Relaxed surfaces of La2Co (C2/m)

Miller indices refer to the conventional cell with roughly a = 13.2 Å, b = 3.8 Å, c = 8.8 Å, beta = 130.4°. A slab's termination, or an adsorbate's site, needn't be the most stable one. Unless it was free, the lattice is the bulk crystal's, which may come from another functional.

A (20-1) slab (6 Co and 12 La atoms), relaxed in r2SCAN:
18
Lattice="3.8465 0 0 1.9233 6.7658 0 0 0 32.2786" pbc="T T F"
La 3.847 5.348 7.891
La 3.847 1.964 8.208
Co 1.923 3.345 9.525
Co 1.923 5.938 9.511
La 1.923 0.519 10.997
La 3.847 3.934 11.272
La 1.923 6.25 14.408
La 1.923 2.903 14.747
Co 1.923 0.014 16.071
Co 3.847 4.23 16.207
La 3.847 1.342 17.531
La 1.923 4.761 17.871
La 1.923 0.311 21.007
La 3.847 3.726 21.281
Co 3.847 0.899 22.754
Co 1.923 5.073 22.767
La 1.923 2.281 24.071
La 3.847 5.663 24.387

A (40-3) slab (10 Co and 20 La atoms), relaxed in r2SCAN:
30
Lattice="3.8465 0 0 1.9233 15.8188 0 0 0 30.6846" pbc="T T F"
La 3.847 8.639 8.016
Co 1.923 9.748 9.363
La 3.847 5.572 9.603
La 3.847 11.57 9.874
Co 1.923 7.341 10.318
La 1.923 2.245 10.658
La 3.847 8.566 11.651
Co 3.847 3.451 11.9
La 3.847 14.995 12.271
La 1.923 5.269 12.734
Co 3.847 1.04 12.94
La 1.923 11.808 13.494
La 1.923 2.251 14.3
Co 3.847 13.043 14.756
La 1.923 8.865 15.234
La 1.923 14.872 15.451
Co 3.847 10.694 15.929
La 3.847 5.668 16.385
La 1.923 11.929 17.191
Co 1.923 6.879 17.745
La 3.847 2.649 17.95
La 3.847 8.743 18.414
Co 1.923 4.467 18.785
La 3.847 15.171 19.034
La 3.847 5.674 20.026
Co 3.847 0.577 20.367
La 3.847 12.167 20.811
La 1.923 2.346 21.081
Co 1.923 13.99 21.321
La 3.847 15.098 22.669

A (40-1) slab (10 Co and 20 La atoms), relaxed in r2SCAN with the first 14 atoms held:
30
Lattice="3.8465 0 0 1.9233 14.2928 0 0 0 31.7439" pbc="T T F"
Co 3.847 6.743 12.657
La 3.847 9.917 12.81
La 1.923 4.113 13.315
La 3.847 13.045 14.059
La 1.923 7.242 14.565
Co 1.923 10.415 14.718
Co 1.923 12.747 15.776
La 3.847 1.628 15.929
La 3.847 10.117 16.435
La 3.847 4.756 17.179
La 3.847 13.246 17.685
Co 1.923 2.126 17.838
Co 1.923 4.458 18.896
La 1.923 7.631 19.049
La 3.847 0.746 7.933
Co 1.923 0.84 9.46
La 1.923 3.843 9.714
La 1.923 11.948 10.202
La 1.923 7.09 10.934
Co 3.847 13.189 10.907
La 3.847 1.092 11.483
Co 3.847 4.482 11.57
La 3.847 1.762 19.53
La 1.923 10.895 20.363
La 3.847 4.947 20.757
Co 3.847 7.999 20.96
Co 3.847 10.193 22.024
La 3.847 13.634 21.972
La 1.923 7.893 22.697
La 1.923 11.316 23.722

A (10-1) slab (8 Co and 16 La atoms), relaxed in r2SCAN:
24
Lattice="3.8465 0 0 0 10.0706 0 0 0 32.5211" pbc="T T F"
La 0 9.675 7.9
Co 1.923 1.033 8.902
La 0 2.926 8.938
La 0 7.062 10.222
Co 1.923 9.014 10.433
La 0 0.48 11.407
La 1.923 4.302 12.252
Co 0 5.798 13.147
La 1.923 7.759 13.357
La 1.923 1.974 14.712
Co 0 3.936 14.92
La 1.923 5.44 15.826
La 0 9.263 16.695
Co 1.923 0.696 17.601
La 0 2.658 17.809
La 0 6.944 19.164
Co 1.923 8.904 19.374
La 0 0.33 20.269
La 1.923 4.152 21.114
Co 0 5.689 22.088
La 1.923 7.641 22.299
La 1.923 1.706 23.583
Co 0 3.599 23.619
La 1.923 5.028 24.621
